Relaxed surfaces of Sc2ZrN2 (Immm)

Miller indices refer to the conventional cell with roughly a = 3.2 Å, b = 4.5 Å, c = 9.9 Å. A slab's termination, or an adsorbate's site, needn't be the most stable one. Unless it was free, the lattice is the bulk crystal's, which may come from another functional.

A (103) slab (12 N, 12 Sc and 6 Zr atoms), relaxed in r2SCAN+rVV10:
30
Lattice="4.468 0 0 -2.234 6.8793 0 0 0 26.6789" pbc="T T F"
Sc 0 2.187 7.508
N 0 0.01 7.597
N 2.234 2.351 7.58
Sc 2.234 0.144 7.702
Zr 2.234 4.58 7.741
Sc 2.234 6.868 9.806
N 2.234 0.08 9.898
Zr 2.234 2.342 9.912
N 2.234 4.639 9.862
Sc 0 4.777 10
Sc 2.234 4.59 12.077
Zr 2.234 0.102 12.191
N 2.234 2.399 12.195
N 0 4.699 12.209
Sc 0 2.514 12.309
Sc 2.234 2.323 14.37
N 2.234 0.138 14.47
N 0 2.438 14.484
Zr 0 4.735 14.488
Sc 0 0.247 14.602
Sc 2.234 0.06 16.679
N 0 0.198 16.817
Zr 0 2.496 16.767
N 0 4.757 16.781
Sc 2.234 4.849 16.873
Zr 0 0.257 18.938
Sc 0 4.693 18.977
N 0 2.487 19.099
N 2.234 4.827 19.082
Sc 2.234 2.651 19.171

A (011) slab (8 N, 8 Sc and 4 Zr atoms), relaxed in r2SCAN+rVV10:
20
Lattice="3.2175 0 0 1.6087 5.3873 0 0 0 29.7807" pbc="T T F"
Sc 3.219 4.649 7.545
N 1.61 3.311 8.135
Zr 3.218 1.83 8.689
N 1.61 0.345 9.437
Sc 1.61 4.384 10.106
Sc 1.609 1.161 11.562
N 1.609 5.2 12.18
Zr 3.218 3.722 12.878
N 1.609 2.233 13.532
Sc 3.218 0.875 14.147
Sc 1.608 3.002 15.633
N 3.217 1.644 16.249
Zr 1.608 0.155 16.903
N 1.608 4.064 17.6
Sc 3.217 2.716 18.219
Sc 1.608 4.88 19.675
N 3.217 3.532 20.344
Zr 1.608 2.046 21.092
N 3.217 0.566 21.646
Sc 3.216 4.615 22.236

A (031) slab (14 N, 14 Sc and 7 Zr atoms), relaxed in r2SCAN+rVV10:
35
Lattice="3.2175 0 0 1.6087 14.8755 0 0 0 24.7703" pbc="T T F"
Sc 1.609 8.145 7.528
N 3.217 6.722 7.765
Zr 1.609 5.181 8.188
N 3.217 3.582 8.251
Sc 1.609 2.14 8.482
Sc 3.217 13.44 9.001
N 1.609 11.986 9.177
Zr 3.217 10.399 9.278
N 1.609 8.803 9.632
Sc 3.217 7.333 9.943
Sc 3.217 3.724 10.508
N 1.609 2.259 10.663
Zr 3.217 0.643 10.863
N 3.217 13.884 11.126
Sc 1.609 12.429 11.398
Sc 1.609 8.981 11.906
N 3.217 7.492 12.123
Zr 1.609 5.853 12.385
N 3.217 4.215 12.647
Sc 1.609 2.726 12.864
Sc 3.217 14.153 13.372
N 1.609 12.698 13.645
Zr 3.217 11.064 13.907
N 1.609 9.447 14.107
Sc 3.217 7.983 14.262
Sc 3.217 4.373 14.827
N 1.609 2.904 15.138
Zr 3.217 1.307 15.492
N 3.217 14.596 15.593
Sc 1.609 13.142 15.769
Sc 1.609 9.567 16.289
N 3.217 8.125 16.519
Zr 1.609 6.525 16.582
N 3.217 4.985 17.005
Sc 1.609 3.561 17.242

A (035) slab (18 N, 18 Sc and 9 Zr atoms), relaxed in r2SCAN+rVV10 with the first 20 atoms held:
45
Lattice="3.2175 0 0 1.6087 18.4678 0 0 0 27.0704" pbc="T T F"
Sc 1.609 8.179 11.268
N 1.609 4.112 11.552
Zr 1.609 0.15 11.756
N 3.217 14.655 11.961
Sc 3.217 10.588 12.244
Sc 3.217 2.924 12.454
N 1.609 17.325 12.738
Zr 1.609 13.362 12.942
N 1.609 9.4 13.147
Sc 1.609 5.333 13.43
Sc 3.217 16.137 13.64
N 3.217 12.07 13.924
Zr 3.217 8.107 14.128
N 3.217 4.145 14.333
Sc 3.217 0.078 14.616
Sc 1.609 10.882 14.826
N 1.609 6.815 15.11
Zr 1.609 2.852 15.314
N 3.217 17.357 15.519
Sc 3.217 13.29 15.802
Sc 1.609 13.191 7.716
N 3.217 11.967 8.391
Sc 3.217 7.844 8.711
Zr 1.609 10.564 9.247
N 1.609 14.319 9.372
N 1.609 6.675 9.6
Sc 1.609 2.601 9.932
Sc 3.217 13.315 10.198
N 3.217 9.331 10.325
Zr 3.217 5.377 10.484
N 3.217 1.442 10.814
Sc 1.609 15.798 10.948
Sc 3.217 5.642 16.012
N 3.217 1.538 16.252
Zr 1.609 16.091 16.59
N 1.609 12.13 16.746
Sc 1.609 8.104 16.938
Sc 1.609 0.41 17.139
N 3.217 14.773 17.475
N 3.217 6.917 17.846
Zr 3.217 10.832 17.819
Sc 1.609 13.605 18.349
N 1.609 9.554 18.678
Zr 1.609 5.741 18.751
Sc 3.217 8.302 19.526

A (114) slab (12 N, 12 Sc and 6 Zr atoms), relaxed in r2SCAN+rVV10:
30
Lattice="5.5059 0 0 1.0074 7.1624 0 0 0 24.9033" pbc="T T F"
Sc 5.702 4.61 7.542
N 1.086 6.51 7.894
Zr 0.743 1.365 8.099
N 1.771 3.555 8.324
Sc 2.753 5.497 8.606
Sc 3.582 2.699 9.215
N 4.588 4.64 9.387
Zr 5.454 6.677 9.807
N 5.428 1.579 9.991
Sc 0.862 3.589 10.299
Sc 1.773 0.773 11.085
N 2.688 2.744 11.258
Zr 3.652 4.788 11.569
N 4.572 6.884 11.877
Sc 4.503 1.691 12.032
Sc 0.868 6.019 12.871
N 0.8 0.826 13.027
Zr 1.719 2.923 13.335
N 2.684 4.966 13.645
Sc 3.599 6.938 13.819
Sc 4.509 4.121 14.605
N 5.449 6.131 14.913
Zr 5.423 1.034 15.096
N 0.783 3.071 15.517
Sc 1.789 5.012 15.689
Sc 2.618 2.213 16.298
N 3.601 4.155 16.579
Zr 4.628 6.345 16.804
N 4.285 1.2 17.009
Sc 5.175 3.1 17.361

A (215) slab (18 N, 18 Sc and 9 Zr atoms), relaxed in r2SCAN+rVV10:
45
Lattice="7.2329 0 0 2.326 8.1318 0 0 0 25.5713" pbc="T T F"
Sc 7.594 7.183 7.443
N 2.339 7.753 7.807
Zr 2.104 0.101 8.119
N 4.36 0.786 8.139
Sc 6.437 1.449 8.543
Sc 3.774 2.83 8.692
N 5.817 3.447 9.035
Zr 8.035 4.11 9.317
N 2.938 4.704 9.423
Sc 5.044 5.372 9.613
Sc 2.323 6.839 9.8
N 4.447 7.51 10.087
Zr 4.318 0.051 10.378
N 6.466 0.729 10.615
Sc 1.306 1.331 10.904
Sc 5.868 2.834 11.137
N 7.986 3.464 11.36
Zr 2.931 4.133 11.613
N 5.091 4.816 11.773
Sc 7.165 5.424 12.084
Sc 4.516 6.904 12.258
N 6.59 7.533 12.573
Zr 6.441 0.067 12.786
N 1.384 0.734 12.998
Sc 3.458 1.363 13.313
Sc 8.042 2.843 13.487
N 2.883 3.45 13.799
Zr 5.044 4.134 13.959
N 7.221 4.802 14.211
Sc 2.106 5.432 14.435
Sc 6.668 6.936 14.668
N 8.741 7.538 14.957
Zr 1.33 0.084 15.193
N 3.527 0.756 15.484
Sc 5.652 1.427 15.771
Sc 2.93 2.894 15.959
N 5.036 3.562 16.148
Zr 7.172 4.156 16.254
N 2.157 4.819 16.537
Sc 4.201 5.436 16.879
Sc 8.77 6.817 17.028
N 3.614 7.48 17.432
Zr 3.545 0.033 17.452
N 5.636 0.513 17.764
Sc 0.38 1.083 18.128

A (013) slab (24 N, 24 Sc and 12 Zr atoms), relaxed in r2SCAN+rVV10:
60
Lattice="6.4349 0 0 1.6087 8.3035 0 0 0 30.827" pbc="T T F"
Sc 3.141 5.44 7.71
Sc 6.513 5.443 7.714
Zr 1.61 8.118 7.783
N 1.614 4.51 8.819
N 4.822 4.597 8.761
N 3.12 7.26 8.862
N 6.532 7.253 8.867
Zr 6.424 3.504 10.004
Zr 3.228 3.554 10.027
Sc 4.827 6.456 10.012
Sc 1.611 6.343 10.212
Sc 1.591 0.699 10.283
Sc 4.844 0.699 10.279
N 1.601 2.65 11.415
N 4.834 2.658 11.402
N 1.609 8.162 11.519
N 4.824 8.165 11.455
Sc 3.217 1.781 12.617
Sc 6.435 1.782 12.634
Zr 3.224 7.241 12.814
Zr 6.426 7.242 12.812
Sc 1.606 4.354 12.898
Sc 4.827 4.366 12.876
N 3.22 3.474 14.079
N 6.431 3.477 14.081
N 1.608 6.245 14.108
N 4.826 6.251 14.093
Sc 3.218 5.362 15.293
Sc 6.434 5.366 15.287
Zr 1.61 2.513 15.418
Zr 4.825 2.517 15.409
Sc 1.61 7.968 15.54
Sc 4.826 7.972 15.534
N 3.215 1.556 16.747
N 6.439 1.553 16.746
N 3.218 7.083 16.734
N 6.436 7.088 16.719
Sc 4.829 0.676 17.929
Sc 1.608 0.665 17.951
Zr 1.617 6.091 18.015
Zr 4.82 6.093 18.013
Sc 3.218 3.249 18.21
Sc 6.435 3.248 18.193
N 6.435 5.172 19.308
N 1.601 2.372 19.425
N 4.834 2.38 19.412
N 3.219 5.169 19.372
Sc 1.591 4.331 20.548
Sc 4.844 4.332 20.544
Sc 6.432 6.991 20.614
Zr 3.207 1.476 20.799
Zr 6.446 1.526 20.823
Sc 3.217 6.878 20.815
N 4.821 0.52 22.008
N 1.512 6.081 21.96
N 4.924 6.074 21.965
N 1.613 0.434 22.066
Zr 6.433 5.216 23.044
Sc 1.531 7.891 23.113
Sc 4.903 7.893 23.117

A (012) slab (14 N, 14 Sc and 7 Zr atoms), relaxed in r2SCAN+rVV10 with the first 14 atoms held:
35
Lattice="3.2175 0 0 0 13.2658 0 0 0 27.4523" pbc="T T F"
Sc 0 3.717 11.697
N 1.609 10.229 11.807
N 0 12.958 12.343
Sc 1.609 6.203 12.453
Zr 0 9.029 12.901
Sc 1.609 11.855 13.348
N 0 5.101 13.458
N 1.609 7.83 13.994
Sc 0 1.075 14.104
Zr 1.609 3.901 14.552
Sc 0 6.727 14.999
N 1.609 13.238 15.11
N 0 2.702 15.645
Sc 1.609 9.213 15.756
Sc 0 8.379 7.711
N 1.609 7.219 8.492
Sc 1.609 3.141 9.18
N 0 9.645 9.259
Zr 0 5.898 9.466
N 0 2.059 10.176
Sc 1.609 8.723 10.174
N 1.609 4.774 10.653
Sc 0 11.261 10.687
Zr 1.609 0.857 11.176
Zr 0 12.084 16.312
Sc 1.609 1.632 16.646
N 0 8.14 16.801
N 1.609 10.825 17.286
Sc 0 4.152 17.352
Zr 1.609 6.945 17.988
Sc 0 9.759 18.264
N 1.609 3.048 18.361
N 0 5.746 18.957
Zr 0 1.942 19.352
Sc 1.609 4.571 19.912

A (130) slab (32 N, 32 Sc and 16 Zr atoms), relaxed in r2SCAN+rVV10:
80
Lattice="9.8045 0 0 0 10.6364 0 0 0 25.8125" pbc="T T F"
Zr 4.902 4.632 7.356
Sc 3.162 10.319 7.605
Sc 6.643 10.319 7.605
N 3.438 3.735 8.327
N 6.366 3.735 8.327
N 1.759 8.99 8.288
N 8.046 8.99 8.288
Zr 0 7.77 8.744
Zr 4.902 2.11 8.848
Sc 1.792 2.5 8.831
Sc 8.013 2.5 8.831
Sc 3.163 7.602 8.934
Sc 6.642 7.602 8.934
N 3.141 0.876 9.413
N 6.664 0.876 9.413
N 1.551 6.317 9.583
N 8.254 6.317 9.583
Sc 3.134 4.833 10.176
Sc 6.671 4.833 10.176
Zr 0 4.853 10.18
Sc 1.734 10.083 10.195
Zr 4.902 10.062 10.243
Sc 8.071 10.083 10.195
N 1.661 3.355 10.81
N 8.144 3.355 10.81
N 3.259 8.623 10.915
N 6.546 8.623 10.915
Sc 3.114 1.836 11.526
Sc 6.69 1.836 11.526
Zr 0 1.917 11.542
Sc 1.776 7.206 11.587
Zr 4.902 7.191 11.623
Sc 8.028 7.206 11.587
N 3.264 5.725 12.217
N 6.541 5.725 12.217
N 1.607 0.433 12.251
N 8.198 0.433 12.251
Sc 1.808 4.25 12.894
Sc 7.997 4.25 12.894
Zr 4.902 4.252 12.883
Zr 0 9.616 12.929
Sc 3.095 9.619 12.919
Sc 6.71 9.619 12.919
N 3.295 2.8 13.562
N 6.509 2.8 13.562
N 1.638 8.143 13.595
N 8.166 8.143 13.595
Zr 0 6.677 14.189
Sc 3.126 6.662 14.226
Sc 6.678 6.662 14.226
Zr 4.902 1.315 14.271
Sc 1.788 1.396 14.286
Sc 8.017 1.396 14.286
N 1.643 5.246 14.898
N 8.161 5.246 14.898
N 3.241 10.514 15.002
N 6.563 10.514 15.002
Zr 0 3.806 15.569
Sc 3.169 3.786 15.618
Sc 6.636 3.786 15.618
Sc 1.768 9.035 15.636
Zr 4.902 9.016 15.632
Sc 8.036 9.035 15.636
N 3.351 7.551 16.23
N 6.453 7.551 16.23
N 1.761 2.357 16.4
N 8.043 2.357 16.4
Sc 1.739 6.266 16.879
Sc 8.065 6.266 16.879
Sc 3.11 0.732 16.982
Sc 6.694 0.732 16.982
Zr 0 1.122 16.964
Zr 4.902 6.098 17.068
N 3.143 4.879 17.525
N 6.661 4.879 17.525
N 1.464 10.133 17.485
N 8.34 10.133 17.485
Sc 1.74 3.55 18.208
Sc 8.064 3.55 18.208
Zr 0 9.237 18.457

A (132) slab (16 N, 16 Sc and 8 Zr atoms), relaxed in r2SCAN+rVV10:
40
Lattice="5.6224 0 0 -1.0852 9.6201 0 0 0 25.0706" pbc="T T F"
Sc 1.785 8.605 7.624
N 2.062 0.889 7.884
Zr 1.218 2.956 7.951
N 0.159 4.793 8.387
Sc 4.783 6.677 8.394
Sc 3.706 1.527 8.97
N 2.758 3.522 9.111
Zr 1.916 5.674 9.277
N 0.835 7.704 9.331
Sc 1.085 0.109 9.689
Sc 4.599 4.242 10.08
N 3.806 6.288 10.31
Zr 2.758 8.387 10.575
N 2.856 0.843 10.84
Sc 2.036 2.837 11.109
Sc -0.124 7.141 11.372
N -1.001 9.11 11.679
Zr 4.754 1.547 11.934
N 3.813 3.632 12.093
Sc 3.002 5.654 12.346
Sc 1.831 0.253 12.725
N 1.021 2.275 12.978
Zr 0.08 4.36 13.136
N 4.749 6.416 13.392
Sc 3.872 8.385 13.698
Sc 2.798 3.069 13.961
N 1.977 5.064 14.23
Zr 0.99 7.14 14.496
N -0.057 9.239 14.761
Sc 0.235 1.665 14.99
Sc 3.749 5.797 15.382
N 2.914 7.823 15.74
Zr 2.918 0.232 15.794
N 2.075 2.385 15.959
Sc 1.128 4.379 16.101
N 4.674 1.114 16.684
Sc 4.588 8.85 16.676
Zr 3.616 2.951 17.12
N 2.771 5.018 17.186
Sc 1.963 6.922 17.446
